Relaxed surfaces of In11Se16Bi2 (R-3m)

Miller indices refer to the conventional cell with roughly a = 8.1 Å, c = 42.6 Å. A slab's termination, or an adsorbate's site, needn't be the most stable one. Unless it was free, the lattice is the bulk crystal's, which may come from another functional.

A (01-12) slab (4 Bi, 22 In and 32 Se atoms), relaxed in r2SCAN+rVV10:
58
Lattice="8.0708 0 0 0 15.0765 0 0 0 27.7546" pbc="T T F"
In 6.035 6.436 7.029
Se 4.078 4.27 7.818
Se 8.022 4.362 7.813
In 2.02 2.568 8.622
In 6.059 2.59 8.627
Se 6.078 11.068 8.615
Se 2.046 11.133 8.664
Se 4.037 0.732 8.902
Se 8.065 0.812 8.983
Bi 4.035 9.392 9.142
In 0.035 9.686 9.654
Se 6.193 7.21 9.935
Se 1.84 7.255 9.945
In 0.007 5.356 10.349
In 4.005 5.475 10.409
In 4.11 12.72 10.375
Se 1.916 3.512 11.144
Se 6.143 3.507 11.168
Bi 4.04 1.21 11.716
In 8.062 1.306 11.687
Se 4.042 9.91 11.89
Se 0 10.04 12.254
Se 1.94 14.629 12.385
Se 6.124 14.65 12.437
In 1.983 8.26 12.615
In 6.076 8.304 12.709
Se 8.047 6.241 13.168
Se 4.031 6.294 13.311
In 2.005 4.302 13.879
In 6.041 4.294 13.876
Se 8.066 2.302 14.444
Se 4.011 2.355 14.587
In 2.041 0.292 15.046
In 6.019 0.335 15.139
Se 2.089 9.022 15.318
Se 5.976 9.043 15.37
Se 4.035 13.632 15.501
Se 0.007 13.763 15.865
Bi 0.005 7.386 16.039
In 4.026 7.29 16.067
Se 2.107 5.089 16.586
Se 5.952 5.084 16.61
In 8.04 3.121 17.346
In 4.042 3.24 17.406
In 0.074 10.952 17.38
Se 5.875 1.34 17.81
Se 2.157 1.386 17.819
In 4.071 13.986 18.101
Bi -0.001 14.28 18.612
Se 4.03 7.783 18.771
Se 0.002 7.864 18.852
In 2.023 6.006 19.128
In 6.056 6.028 19.132
Se 6.082 12.539 19.091
Se 2.042 12.604 19.139
Se 3.986 4.234 19.942
Se 0.042 4.326 19.937
In 2 2.16 20.726

A (0001) slab (4 Bi, 22 In and 32 Se atoms), relaxed in r2SCAN+rVV10:
58
Lattice="8.0708 0 0 0 13.9791 0 0 0 28.7984" pbc="T T F"
In 0 13.973 7.415
Se 0 2.339 9.433
Se 1.944 5.775 9.422
Se 6.127 5.775 9.422
Se 4.035 9.418 9.406
Se 2.033 12.805 9.413
Se 6.038 12.805 9.413
Se 4.035 2.342 9.478
Se 0 9.309 9.5
Bi 4.035 6.991 10.738
Bi 0 0.005 10.944
In 4.035 0.051 10.865
In 2.059 3.498 10.871
In 6.012 3.498 10.871
In 0 6.999 10.863
In 2.004 10.449 10.86
In 6.067 10.449 10.86
Se 0 4.655 12.713
Se 4.035 11.654 12.678
Se 2.077 1.215 12.768
Se 5.994 1.215 12.768
Se 4.035 4.605 12.77
Se 1.936 8.183 12.779
Se 6.134 8.183 12.779
Se 0 11.549 12.776
In 0 2.33 14.399
In 4.035 2.33 14.399
In 2.025 5.83 14.397
In 6.046 5.83 14.397
In 0 9.319 14.399
In 4.035 9.319 14.399
In 2.025 12.809 14.401
In 6.046 12.809 14.401
Se 4.035 0.055 16.028
Se 2.077 3.444 16.031
Se 5.994 3.444 16.031
Se 0 7.09 16.022
Se 1.936 10.456 16.019
Se 6.134 10.456 16.019
Se 0 0.005 16.086
Se 4.035 6.985 16.12
In 2.059 1.162 17.928
In 6.012 1.162 17.928
In 4.035 4.609 17.933
Bi 0 4.655 17.855
In 2.004 8.19 17.938
In 6.067 8.19 17.938
In 0 11.639 17.936
Bi 4.035 11.648 18.06
Se 4.035 2.318 19.32
Se 0 9.33 19.298
Se 0 2.32 19.366
Se 2.033 5.834 19.385
Se 6.038 5.834 19.385
Se 4.035 9.221 19.393
Se 1.944 12.864 19.376
Se 6.127 12.864 19.376
In 0 4.666 21.383

A (0001) slab (2 Bi, 11 In and 16 Se atoms), relaxed in r2SCAN+rVV10 with the first 12 atoms held:
29
Lattice="8.0708 0 0 -4.0354 6.9895 0 0 0 26.6053" pbc="T T F"
Bi 0 0 10.852
In 4.035 0.039 10.866
In 2.051 3.475 10.866
In 6.019 3.475 10.866
Se 0 4.66 12.702
Se 2.096 1.21 12.779
Se 5.975 1.21 12.779
Se 4.035 4.569 12.779
In 0 2.33 14.399
In 4.035 2.33 14.399
In -2.018 5.825 14.399
In 2.018 5.825 14.399
In 0 0 7.386
Se 0 2.364 9.366
Se -1.988 5.808 9.366
Se 1.988 5.808 9.366
Se 4.035 2.33 9.456
Se 0 0 16.042
Se 4.035 0.08 16
Se 2.087 3.455 16
Se 5.984 3.455 16
In 2.034 1.174 17.944
In 6.037 1.174 17.944
In 4.035 4.641 17.944
Bi 0 4.66 18.023
Se 4.035 2.33 19.278
Se 0 2.254 19.355
Se -2.083 5.862 19.355
Se 2.083 5.862 19.355

A (12-35) slab (10 Bi, 55 In and 80 Se atoms), relaxed in r2SCAN+rVV10 with the first 49 atoms held:
145
Lattice="15.0765 0 0 2.1603 21.2438 0 0 0 27.53" pbc="T T F"
In 10.544 1.266 11.45
Se 12.227 3.356 11.446
Se 13.359 13.94 11.423
In 11.606 11.838 11.492
Se 1.718 5.142 12.335
Bi 3.445 7.315 12.325
Se 2.821 15.827 12.281
In 4.532 17.962 12.357
In 6.458 0.876 12.524
Se 8.387 3.01 12.497
Se 5.652 9.48 12.453
In 7.538 11.498 12.524
Se 9.425 13.517 12.595
Se 6.69 19.987 12.551
In 10.544 5.035 12.691
Bi 11.632 15.681 12.724
Se 13.359 17.855 12.713
Se 12.255 7.169 12.768
In 2.372 0.487 13.599
Se 1.718 9.057 13.625
In 3.47 11.158 13.557
Se 2.85 19.641 13.603
Se 4.484 2.61 13.71
Se 5.652 13.164 13.667
In 6.458 4.709 13.787
In 7.538 15.331 13.787
In 15.077 15.331 13.787
Se 11.198 0.361 13.949
Se 8.432 6.808 13.864
Se 9.425 17.498 13.907
In 10.544 8.931 13.975
Se 12.227 11.022 13.971
In 11.606 19.504 14.017
Se 0.661 2.249 14.806
In 2.372 4.384 14.883
Se 1.718 12.807 14.861
Bi 3.445 14.981 14.85
In 6.458 8.542 15.05
Se 8.387 10.675 15.023
Se 5.652 17.145 14.979
In 7.538 19.164 15.05
Se 4.53 6.409 15.077
Se 9.425 21.183 15.121
Bi 9.472 2.103 15.249
Se 11.198 4.277 15.239
In 10.544 12.7 15.217
Se 12.255 14.835 15.293
In 2.372 8.152 16.124
In 3.47 18.824 16.082
Se 14.055 12.823 7.117
Se 2.989 0.841 7.162
In 8.708 7.03 7.169
Se 6.213 4.74 7.34
Se 10.799 9.225 7.339
In 8.548 11.15 7.711
In 4.398 2.879 7.836
In 12.417 11.14 7.997
Se 9.544 2.638 8.434
Se 4.514 14.94 8.42
Se 14.003 16.791 8.376
In 0.624 2.3 8.498
Se 7.53 18.764 8.539
In 10.874 20.99 8.504
Se 13.099 6.115 8.64
Se 6.669 8.528 8.729
Se 2.687 4.564 8.821
In 4.787 6.507 8.825
In 13.056 14.476 8.828
In 5.526 17.159 8.991
Se 10.688 12.895 9.081
In 8.295 14.764 9.132
In 11.341 4.359 9.222
Se 3.007 8.329 9.535
Se 13.557 20.728 9.641
Bi 5.742 20.835 9.619
In 7.558 3.866 9.685
Se 5.755 1.886 9.943
Se 3.771 18.924 9.852
Se 9.254 5.975 10.02
Bi 11.523 8.084 9.958
In 4.794 10.3 10.026
Se 6.687 12.271 10.091
Se 10.555 16.869 10.064
In 12.866 18.239 10.142
Se 13.378 10.1 10.277
In 4.564 14.071 10.922
Se 2.915 11.956 11.005
In 8.608 18.353 11.047
Se 1.808 1.424 11.092
In 14.835 7.216 11.056
In 3.529 3.467 11.212
Se 5.715 5.506 11.164
In 7.577 7.801 11.288
Se 6.638 16.323 11.359
Se 9.479 9.795 11.473
Se 10.397 20.425 11.472
Se 15.664 6.184 15.802
Se 4.478 10.295 16.042
Se 16.697 16.803 16.014
In 13.124 1.468 16.246
Se 5.696 20.825 16.192
In 6.521 12.352 16.292
Se 8.385 14.535 16.309
Se 7.215 3.996 16.359
In 10.547 16.619 16.405
In 5.3 1.851 16.463
Se 11.055 8 16.485
Se 12.128 18.736 16.489
In 9.456 5.842 16.615
Se 3.293 3.81 17.415
Se 15.725 9.952 17.373
Se 16.91 20.462 17.413
Bi 1.314 1.37 17.454
Se 4.584 14.002 17.495
Se 7.069 7.77 17.62
In 2.322 12.152 17.572
Se 8.265 18.341 17.708
Se 10.228 1.195 17.767
In 6.423 16.169 17.763
In 10.479 20.469 17.807
Se 10.975 12.032 17.851
Bi 9.234 9.775 18.009
In 0.834 5.028 18.119
In 2.589 15.78 18.23
In 5.275 9.576 18.512
In 8.396 2.89 18.587
Se 14.482 2.906 18.565
Se 3.391 7.465 18.635
In 12.916 8.838 18.636
In 5.784 5.286 18.736
In 9.276 13.847 18.74
Se 4.348 17.66 18.706
Se 7.174 11.529 18.828
Se 6.44 1.158 18.872
Se 11.126 15.808 18.95
In 6.268 20.157 19.047
Se 16.176 13.937 19.096
Se 9.41 5.138 19.172
Se 14.791 6.713 19.741
Bi 1.42 8.886 19.769
Se 3.573 11.071 19.811
Se 7.383 15.065 20.046
Bi 9.504 17.566 20.209
Se 11.062 19.678 20.213
In 4.563 13.777 20.521

A (02-21) slab (6 Bi, 33 In and 48 Se atoms), relaxed in r2SCAN+rVV10 with the first 33 atoms held:
87
Lattice="8.0708 0 0 -4.0354 28.7712 0 0 0 24.9099" pbc="T T F"
In 0 6.768 10.713
In 4.035 6.768 10.713
In -2.018 21.154 10.713
In 2.018 21.154 10.713
Se 0 11.682 11.113
Se -2.061 26.116 11.091
Se 2.061 26.116 11.091
Se 4.035 11.724 11.166
Se 1.94 5.063 11.698
Se 6.131 5.063 11.698
Se 0 19.368 11.737
Se 4.035 19.438 11.833
In 1.984 10.197 12.141
In 6.087 10.197 12.141
Bi 0 24.595 12.162
In 4.035 24.578 12.199
In 0 28.205 12.455
Bi 4.035 3.044 12.748
In 0 3.062 12.711
In -2.051 17.442 12.769
In 2.051 17.442 12.769
Se 0 8.201 13.077
Se 4.035 8.271 13.173
Se -2.096 22.576 13.212
Se 2.096 22.576 13.212
Se 0 15.915 13.743
Se 1.974 1.523 13.819
Se 6.097 1.523 13.819
Se 4.035 15.957 13.797
In 2.018 6.485 14.197
In 6.053 6.485 14.197
In 0 20.871 14.197
In 4.035 20.871 14.197
In 6.071 7.066 7.113
In 3.959 21.659 7.109
Se 3.475 25.297 7.165
Se -0.544 25.752 7.263
Se 6.106 11.821 7.522
Se 2.117 11.984 7.547
Se 4.084 5.139 8.332
Se -0.019 5.247 8.37
Se -1.898 19.768 8.375
Se 1.965 19.754 8.363
Bi 4.065 10.463 8.637
In 0.114 10.754 8.715
In -2.534 25.079 8.674
In 1.444 25.056 8.685
In 3.991 14.052 9.037
Bi 4.049 17.875 9.073
In 2.036 3.613 9.424
In 6.073 3.631 9.41
In -0.007 18.067 9.429
Se 6.108 8.402 9.795
Se 1.902 8.487 9.806
Se 0.127 22.888 9.82
Se 4.182 22.865 9.881
Se 4.043 1.852 10.1
Se 0.001 1.963 10.201
Se -1.912 16.329 10.324
Se 1.918 16.333 10.296
Se 2.134 11.303 14.598
Se 5.971 11.332 14.604
Se 4.046 25.673 14.702
Se 0.023 25.777 14.929
Se 0.134 4.73 14.981
Se 4.181 4.794 15.137
Se -2.139 19.137 15.092
Se 2.059 19.235 15.086
In 4.046 9.552 15.493
In -1.989 24.037 15.497
In 2.032 24.011 15.511
Bi 0 9.829 15.827
In -0.057 13.589 15.869
In 5.501 2.523 16.245
In 1.424 2.6 16.228
In 4.176 16.868 16.199
Bi 0.045 17.181 16.272
Se 2.145 7.893 16.535
Se 5.961 7.935 16.548
Se 4.015 22.397 16.541
Se 0.043 22.428 16.558
Se -1.896 15.646 17.367
Se 2.092 15.85 17.406
Se 7.503 1.979 17.681
Se 3.446 2.147 17.7
In 2.036 20.557 17.788
In 4.037 6.037 17.906

A (01-12) slab (4 Bi, 22 In and 32 Se atoms), relaxed in r2SCAN+rVV10 with the first 23 atoms held:
58
Lattice="8.0708 0 0 0 15.0765 0 0 0 27.1713" pbc="T T F"
Bi 0 14.201 11.09
Se 4.035 7.906 11.494
Se 0 7.935 11.556
Se 2.061 12.474 11.78
Se 6.01 12.474 11.78
In 2.051 6.224 12.152
In 6.019 6.224 12.152
Se 4.035 4.066 12.601
Se 0 4.112 12.711
In 2.018 2.138 13.294
In 6.053 2.138 13.294
Se 4.035 0.164 13.877
Se 0 0.209 13.987
In 1.984 13.128 14.436
In 6.087 13.128 14.436
Se 1.974 6.878 14.808
Se 6.097 6.878 14.808
Se 4.035 11.417 15.032
Se 0 11.445 15.094
In 0 5.125 15.531
Bi 4.035 5.151 15.498
Se 1.94 2.944 16.053
Se 6.131 2.944 16.053
Se 4.035 2.223 7.244
Se 0 2.159 7.32
In 2.045 0.514 8.029
In 6.026 0.514 8.029
Se 1.981 8.938 8.042
Se 6.089 8.938 8.042
Se 0 13.688 8.347
Se 4.035 13.756 8.421
Bi 0 7.277 8.779
In 4.035 7.525 8.93
Se 2.134 5.1 9.476
Se 5.936 5.1 9.476
In 4.035 3.25 9.7
In 0 10.672 9.731
In 0 3.346 9.786
Se 2.121 1.377 10.613
Se 5.949 1.377 10.613
In 4.035 14.216 11.078
In 0 1.046 16.716
In 4.035 0.952 16.687
In 4.035 8.682 16.826
Se 1.883 14.29 17.279
Se 6.188 14.29 17.279
In 0 11.872 17.676
Bi 4.035 12.026 17.813
Se 0 5.608 18.265
Se 4.035 5.678 18.342
Se 2.048 10.39 18.549
Se 6.023 10.39 18.549
In 2.018 3.859 18.579
In 6.053 3.859 18.579
Se 0 1.959 19.367
Se 4.035 2.097 19.432
In 2.071 14.996 20.132
In 5.999 14.996 20.132

A (12-38) slab (10 Bi, 55 In and 80 Se atoms), relaxed in r2SCAN+rVV10 with the first 55 atoms held:
145
Lattice="17.1009 0 0 -7.6181 19.9482 0 0 0 26.3153" pbc="T T F"
Se 10.091 5.486 10.984
Se -2.129 13.096 11.029
Se 6.215 15.47 10.997
Se 1.68 2.996 11.121
In 10.638 8.103 11.211
In 6.829 18.132 11.172
In -1.163 15.855 11.528
Se 15.454 0.941 11.592
Bi 2.637 5.905 11.56
Se 11.531 10.935 11.619
Se 3.186 8.617 11.787
Se -0.623 18.52 11.838
In -0.972 3.71 11.972
In -4.781 13.685 11.972
Se 8.161 8.849 12.106
Se 4.352 18.752 12.157
Se -3.993 16.435 12.325
Bi 12.52 1.516 12.384
Se -0.298 6.48 12.353
In 8.701 11.514 12.417
In -3.099 19.266 12.733
Se 13.476 4.425 12.823
In 0.71 9.237 12.773
Se 1.323 11.899 12.947
Se 9.667 14.273 12.915
Se 5.066 1.935 12.961
In 5.674 7.065 13.158
In 14.224 7.065 13.158
In 10.415 17.039 13.158
Se 10.024 2.231 13.368
Se 6.282 12.195 13.355
Se -5.938 19.805 13.4
In 10.638 4.893 13.543
Se -2.129 9.705 13.492
In 6.829 14.812 13.582
In 2.646 2.616 13.899
Bi -1.172 12.614 13.932
Se 11.645 7.649 13.963
Se 7.722 17.643 13.99
Se 3.186 5.281 14.209
Se -0.623 15.326 14.158
In 16.129 0.445 14.343
In 12.32 10.419 14.343
Se 8.161 5.513 14.528
Se 4.352 15.557 14.477
Se -0.184 3.195 14.696
Se -4.107 13.189 14.724
Bi 8.711 8.225 14.755
In 4.892 18.222 14.788
In 0.71 6.026 15.104
In -3.099 15.946 15.144
Se 9.667 11.134 15.194
Se 13.476 1.033 15.286
Se 1.257 8.643 15.332
Se -2.486 18.607 15.318
In 0.285 10.627 7.139
Se -0.544 13.509 7.071
Se 8.265 15.635 7.363
Se 11.856 5.401 7.5
Se 4.106 3.294 7.797
Bi 12.512 7.894 7.763
Se 0.007 0.672 8.038
Se 5.371 8.106 7.955
Se 1.148 18.113 8.002
In 1.249 3.623 8.099
Se -3.63 11.071 8.065
In 8.49 18.127 8.079
In 0.193 15.736 8.233
In 4.476 5.77 8.421
In 5.777 13.876 8.449
In -2.777 13.559 8.491
In -5.012 17.428 8.499
Se 1.877 6.694 8.597
Se 10.134 8.945 8.58
Se 2.716 11.477 8.673
Se 6.079 18.908 8.664
In 10.933 11.494 9.049
Se -2.337 16.21 8.978
In 14.61 1.464 9.101
In 3.253 8.964 9.144
Bi -1.118 19.144 9.109
Se 11.66 14.117 9.151
In -0.922 6.965 9.289
Se 7.255 1.745 9.439
Se 15.154 4.114 9.357
Se 8.249 12.147 9.614
Se 11.949 2.071 9.718
Bi 8.866 14.818 9.931
In 12.483 4.69 9.956
Se -0.349 9.884 10.029
Se -4.067 19.787 10.061
In 4.817 2.462 10.301
In 0.836 12.316 10.383
Se 13.312 7.677 10.473
Se 1.218 14.939 10.526
Se 9.624 17.74 10.52
In 1.013 0.421 10.666
In -2.902 10.366 10.678
In 9.422 0.311 10.839
Se 5.288 5.13 10.872
Se 2.425 19.05 15.534
In 14.094 3.783 15.626
Se 6.101 9.054 15.618
In 10.371 13.754 15.645
In 1.864 13.939 15.748
Se -1.987 6.449 15.8
Se -5.814 16.322 15.8
In 6.59 11.711 16.05
In 10.493 1.721 16.12
Se 11.51 4.32 16.214
In -1.165 9.349 16.296
Se 7.801 14.245 16.267
Bi -5.039 19.327 16.446
Se 3.08 2.094 16.59
Se -0.7 11.999 16.586
In 8.628 17.108 16.949
In 12.37 7.078 16.958
Se 4.192 12.406 17.009
In 8.061 4.878 17.082
Se 13.06 10.055 17.059
Se 16.763 0.059 17.211
Se 8.192 2.368 17.24
In -3.327 12.664 17.241
Bi 4.886 14.982 17.221
In 0.364 2.69 17.263
Se 5.939 17.938 17.497
Se 1.17 5.222 17.737
Se 9.757 7.892 17.738
In 10.196 10.52 17.737
Se -2.646 15.159 17.723
In 5.734 0.44 17.758
In 13.995 0.636 17.832
In 3.316 18.384 17.893
In 7.143 8.45 17.971
Se 14.892 3.099 18.226
Se 11.091 12.992 18.227
Se 2.544 15.936 18.272
Se 6.45 6.085 18.637
Bi -1.226 6.22 18.597
Se 7.633 10.939 18.591
Se 11.477 0.873 18.722
In -5.035 16.218 18.696
Se -0.708 8.748 18.808
Se -4.189 18.81 18.909
In 9.241 14.989 19.328

A (12-38) slab (10 Bi, 55 In and 80 Se atoms), relaxed in r2SCAN+rVV10 with the first 52 atoms held:
145
Lattice="17.1009 0 0 -7.6181 19.9482 0 0 0 26.1813" pbc="T T F"
Se 13.833 2.053 10.997
Se 10.091 12.017 10.984
Se -2.129 19.627 11.029
Se 1.68 9.527 11.121
In 14.447 4.714 11.172
In 10.638 14.634 11.211
In 6.455 2.438 11.528
Se -1.646 7.471 11.592
Bi 2.637 12.436 11.56
Se -5.569 17.465 11.619
Se 6.995 5.103 11.838
Se 3.186 15.148 11.787
In 2.837 0.267 11.972
In -0.972 10.241 11.972
Se 8.161 15.379 12.106
Se 11.97 5.335 12.157
Se 3.625 3.017 12.325
Bi 12.52 8.047 12.384
Se -0.298 13.011 12.353
In 8.701 18.044 12.417
In 4.519 5.848 12.733
Se -3.625 10.956 12.823
In 0.71 15.768 12.773
Se 0.184 0.855 12.915
Se 1.323 18.429 12.947
Se 5.066 8.465 12.961
In 0.932 3.621 13.158
In -2.877 13.596 13.158
In 5.674 13.596 13.158
Se 1.68 6.388 13.4
Se 10.024 8.762 13.368
Se 6.282 18.726 13.355
In 10.638 11.423 13.543
Se -2.129 16.235 13.492
In 14.447 1.395 13.582
In 2.646 9.147 13.899
Bi -1.172 19.144 13.932
Se 15.34 4.226 13.99
Se 11.645 14.18 13.963
Se 6.995 1.908 14.158
Se 3.186 11.812 14.209
In -0.972 6.976 14.343
In -4.781 16.95 14.343
Se 11.97 2.14 14.477
Se 8.161 12.044 14.528
Se -0.184 9.726 14.696
Se -4.107 19.72 14.724
In 12.51 4.805 14.788
Bi 8.711 14.755 14.755
In 4.519 2.528 15.144
In 0.71 12.557 15.104
Se 9.667 17.664 15.194
Se 6.952 0.121 7.035
In 2.91 6.803 7.112
In 0.148 17.202 7.116
Se 15.312 1.81 7.361
In -0.708 4.463 7.419
Se 12.009 11.909 7.455
Se 3.482 9.828 7.643
Bi -4.586 14.441 7.688
Se 4.986 14.636 7.751
Se 8.694 4.699 7.943
Se 0.27 7.613 8.124
Se -3.66 17.571 8.112
In 7.758 2.31 8.229
In 12.687 2.609 8.187
In 4.198 12.283 8.305
In 4.749 0.15 8.496
In 2.37 3.667 8.52
Se 13.962 5.454 8.618
In 0.98 10.193 8.608
Se 1.632 13.054 8.62
Se 10.143 15.4 8.584
Se 2.572 18.045 8.641
Se 2.134 0.716 9.023
Se 5.252 2.804 9.032
Bi 6.435 5.673 9.101
In -2.433 8.007 9.065
In 3.018 15.534 9.149
In -6.219 17.98 9.059
Se -1.715 10.706 9.207
Se 7.007 8.315 9.257
In -1.018 13.534 9.55
Se 12.083 8.665 9.657
Se 8.269 18.479 9.718
Bi 16.23 1.26 9.795
Se 3.494 6.419 10
In 12.471 11.305 9.962
Se -0.363 16.341 10.036
In 4.644 8.949 10.319
In 0.752 18.887 10.398
Se 8.831 1.559 10.512
Se 0.138 4.258 10.498
Se -3.756 14.177 10.471
Se 5.228 11.593 10.638
In 0.94 6.839 10.709
In 9.333 7.05 10.734
In -2.909 16.886 10.706
Se 13.518 7.638 15.102
Se 5.062 5.183 15.342
Se 1.19 15.16 15.324
Se 10.069 5.668 15.533
In -2.982 10.372 15.582
Se 6.093 15.546 15.6
In 0.86 0.348 15.651
In 9.432 0.614 15.8
Se 1.683 2.921 15.798
Se -2.042 13.004 15.805
In 6.541 18.271 16.029
In 10.48 8.291 16.136
Se 11.527 10.868 16.181
Se 15.404 0.866 16.259
In -1.212 15.937 16.333
Bi 2.523 5.875 16.46
Se 3.066 8.602 16.597
Se -0.666 18.563 16.587
Se -3.89 16.504 16.949
In 7.945 11.326 17.037
Se 4.149 18.955 16.972
Bi 12.522 1.568 17.208
Se -0.38 6.591 17.189
Se 8.151 8.84 17.227
In 0.378 9.195 17.244
In -3.351 19.16 17.223
Se 13.612 4.534 17.326
In -4.576 13.462 17.587
Se 4.993 1.714 17.679
In 14.029 7.187 17.68
Se 1.175 11.74 17.717
In -0.59 3.34 17.811
Se 9.845 14.557 17.758
In 10.067 17.164 17.782
In 11.021 4.979 17.87
In 5.638 6.878 17.855
In 7.182 14.964 17.942
Se -2.219 9.663 18.135
Se -5.939 19.499 18.224
Se 10.202 2.565 18.298
Bi -1.2 12.763 18.609
Se 7.506 17.481 18.564
In 2.55 2.676 18.727
Se 11.554 7.436 18.658
Se 6.524 12.617 18.685
Se -0.615 15.279 18.808
Se 3.34 5.373 18.924

A (11-20) slab (6 Bi, 33 In and 48 Se atoms), relaxed in r2SCAN+rVV10 with the first 43 atoms held:
87
Lattice="13.9791 0 0 4.6597 14.3384 0 0 0 26.6533" pbc="T T F"
Se 8.2 5.549 11.231
Se 10.439 8.789 11.231
Se 5.799 2.193 11.265
In 3.475 3.636 11.343
In 10.465 3.636 11.275
In 5.825 7.169 11.309
In 12.814 7.169 11.309
In 8.174 10.702 11.275
In 15.163 10.702 11.343
Se 12.839 12.145 11.265
Se 12.789 2.193 11.353
Se 15.189 5.549 11.387
Se 3.45 8.789 11.387
Se 5.85 12.145 11.353
In 6.99 0 13.327
Se 2.33 2.239 13.327
Se 9.37 2.193 13.327
Bi 6.99 3.622 13.327
In 14.018 3.636 13.327
Se 4.569 5.549 13.327
Se 11.649 5.472 13.327
In 2.33 7.169 13.327
In 9.319 7.169 13.327
Se 14.069 8.789 13.327
Se 6.99 8.866 13.327
In 4.621 10.702 13.327
Bi 11.649 10.716 13.327
Se 9.269 12.145 13.327
Se 16.309 12.099 13.327
Se 12.789 2.193 15.301
In 3.475 3.636 15.311
Se 15.189 5.549 15.266
In 5.825 7.169 15.344
In 12.814 7.169 15.344
Se 3.45 8.789 15.266
In 15.163 10.702 15.311
Se 5.85 12.145 15.301
Se 5.799 2.193 15.388
In 10.465 3.636 15.378
Se 8.2 5.549 15.423
Se 10.439 8.789 15.423
In 8.174 10.702 15.378
Se 12.839 12.145 15.388
Se 12.653 2.425 7.138
In 5.705 6.97 7.072
In 12.934 7.369 7.072
Se 5.985 11.913 7.138
Se 8.3 5.268 7.286
Se 10.339 9.07 7.286
In 10.481 3.678 7.749
In 8.158 10.661 7.749
In 9.319 7.169 8.995
In 2.33 7.169 9.148
In 0 0 9.176
Bi 14.033 3.598 9.229
Se 11.541 5.695 9.233
Se 7.098 8.644 9.233
Bi 4.606 10.74 9.229
Se 2.321 2.247 9.283
Se 4.849 5.364 9.309
Se 13.79 8.974 9.309
Se 16.318 12.092 9.283
Se 9.15 2.152 9.394
Se 9.489 12.187 9.394
In 7.094 3.869 9.478
In 11.545 10.469 9.478
Se 9.122 2.148 17.195
In 7.075 3.919 17.203
Se 4.797 5.363 17.172
Se 13.842 8.976 17.172
In 11.564 10.42 17.203
Se 9.517 12.19 17.195
Se 11.477 5.646 17.263
Se 7.162 8.693 17.263
Se 2.289 2.258 17.36
Bi 14.004 3.623 17.421
Bi 4.635 10.715 17.421
Se 16.35 12.081 17.36
In 0 0 17.505
In 2.33 7.169 17.605
In 9.319 7.169 17.768
In 10.448 3.673 18.856
In 8.191 10.665 18.856
Se 8.351 5.198 19.378
Se 10.288 9.14 19.378
Se 12.606 2.437 19.487
Se 6.033 11.901 19.487

A (11-20) slab (6 Bi, 33 In and 48 Se atoms), relaxed in r2SCAN+rVV10 with the first 29 atoms held:
87
Lattice="13.9791 0 0 4.6597 14.3384 0 0 0 24.6267" pbc="T T F"
In 6.99 0 11.265
Se 2.33 2.239 11.265
Se 9.37 2.193 11.265
Bi 6.99 3.622 11.265
In 14.018 3.636 11.265
Se 4.569 5.549 11.265
Se 11.649 5.472 11.265
In 2.33 7.169 11.265
In 9.319 7.169 11.265
Se 14.069 8.789 11.265
Se 6.99 8.866 11.265
In 4.621 10.702 11.265
Bi 11.649 10.716 11.265
Se 9.269 12.145 11.265
Se 16.309 12.099 11.265
Se 12.789 2.193 13.24
In 3.475 3.636 13.249
Se 15.189 5.549 13.205
Se 3.45 8.789 13.205
In 15.163 10.702 13.249
Se 5.85 12.145 13.24
Se 5.799 2.193 13.327
In 10.465 3.636 13.317
In 5.825 7.169 13.283
In 12.814 7.169 13.283
In 8.174 10.702 13.317
Se 12.839 12.145 13.327
Se 8.2 5.549 13.361
Se 10.439 8.789 13.361
In 9.319 7.169 6.691
Se 9.145 2.669 6.942
In 2.33 7.169 6.894
Se 9.493 11.669 6.942
Bi 14.06 3.625 7.277
Bi 4.579 10.714 7.277
Se 2.347 2.131 7.353
Se 4.88 5.28 7.384
Se 13.759 9.058 7.384
Se 16.292 12.207 7.353
In 0 0 7.464
Se 11.681 5.511 7.501
Se 6.957 8.828 7.501
In 6.997 3.744 7.674
In 11.642 10.595 7.674
In 10.425 3.655 9.042
In 8.214 10.684 9.042
Se 12.792 2.219 9.248
In 3.485 3.579 9.206
Se 15.202 5.525 9.153
Se 8.213 5.62 9.248
In 5.825 7.153 9.175
In 12.814 7.186 9.175
Se 10.426 8.719 9.248
Se 3.437 8.813 9.153
In 15.154 10.759 9.206
Se 5.846 12.119 9.248
Se 5.769 2.054 9.32
Se 12.87 12.285 9.32
In 0 0 15.235
Se 2.283 2.103 15.208
Se 9.171 2.119 15.157
Se 4.704 5.597 15.246
Se 13.935 8.741 15.246
Se 9.468 12.22 15.157
Se 16.355 12.236 15.208
Se 11.569 5.61 15.257
Se 7.07 8.729 15.257
In 6.983 3.671 15.38
In 11.655 10.667 15.38
Bi 13.957 3.737 15.482
In 2.33 7.169 15.545
In 9.319 7.169 15.469
Bi 4.682 10.602 15.482
In 10.494 3.631 16.802
In 8.145 10.708 16.802
In 3.439 3.754 16.856
In 15.199 10.584 16.856
Se 8.525 5.347 17.293
Se 10.114 8.991 17.293
Se 12.617 2.418 17.513
Se 15.515 5.368 17.465
Se 3.124 8.97 17.465
Se 6.021 11.92 17.513
Se 5.696 2.972 17.689
Se 12.942 11.366 17.689
In 5.821 5.972 18.178
In 12.818 8.367 18.178
